Relaxed surfaces of TiHfZr2C2N2 (Cmmm)

Miller indices refer to the conventional cell with roughly a = 9.0 Å, b = 6.4 Å, c = 3.2 Å. A slab's termination, or an adsorbate's site, needn't be the most stable one. Unless it was free, the lattice is the bulk crystal's, which may come from another functional.

A (100) slab (6 C, 3 Hf, 6 N, 3 Ti and 6 Zr atoms), relaxed in PBEsol with the first 8 atoms held:
24
Lattice="3.1866 0 0 0 6.3648 0 0 0 26.3559" pbc="T T F"
Hf 0 0 12.036
C 1.593 1.646 12.036
Ti 0 3.182 12.036
C 1.593 4.719 12.036
N 0 0 14.32
Zr 1.593 1.591 14.305
N 0 3.182 14.29
Zr 1.593 4.774 14.305
C 1.593 1.531 7.493
C 1.593 4.834 7.493
Hf 0 3.182 7.556
Ti 0 0 7.673
N 0 0 9.737
N 0 3.182 9.734
Zr 1.593 1.6 9.78
Zr 1.593 4.765 9.78
Ti 0 0 16.537
Hf 0 3.182 16.544
C 1.593 1.541 16.596
C 1.593 4.824 16.596
Zr 1.593 1.571 18.741
Zr 1.593 4.794 18.741
N 0 0 18.845
N 0 3.182 18.847

A (021) slab (10 C, 5 Hf, 10 N, 5 Ti and 10 Zr atoms), relaxed in PBEsol:
40
Lattice="6.3922 0 0 -0.0464 6.392 0 0 0 24.0844" pbc="T T F"
C 3.205 3.228 7.539
C 6.312 6.358 7.507
Hf 1.592 1.604 7.626
Zr 4.777 1.602 7.61
N 6.359 3.2 7.561
Zr 1.567 4.789 7.61
N 3.154 6.382 7.561
Ti 4.747 4.781 7.72
N 4.767 1.607 9.742
N 1.573 4.779 9.742
C 4.73 4.765 9.726
Hf 0.002 0.002 9.831
Zr 3.191 0 9.844
C 1.61 1.621 9.774
Zr -0.023 3.191 9.844
Ti 3.164 3.187 9.833
N 3.174 0.009 12.042
Ti 1.58 1.592 12.042
Zr 4.776 1.592 12.042
N -0.014 3.174 12.042
C 3.14 3.163 11.992
Zr 1.557 4.788 12.042
Hf 4.753 4.788 12.042
C 0.02 0.02 12.093
Zr 6.362 3.183 14.24
Zr 3.137 6.385 14.24
C 1.551 1.562 14.311
N 4.785 1.576 14.342
Hf 3.158 3.181 14.253
N 1.541 4.797 14.342
Ti 6.343 6.389 14.251
C 4.776 4.811 14.358
Ti 4.76 4.794 16.365
Hf 1.568 1.58 16.459
Zr 4.776 1.582 16.474
N 6.352 3.193 16.523
Zr 1.547 4.787 16.474
C 6.302 6.347 16.545
N 3.147 6.375 16.523
C 3.194 3.218 16.577
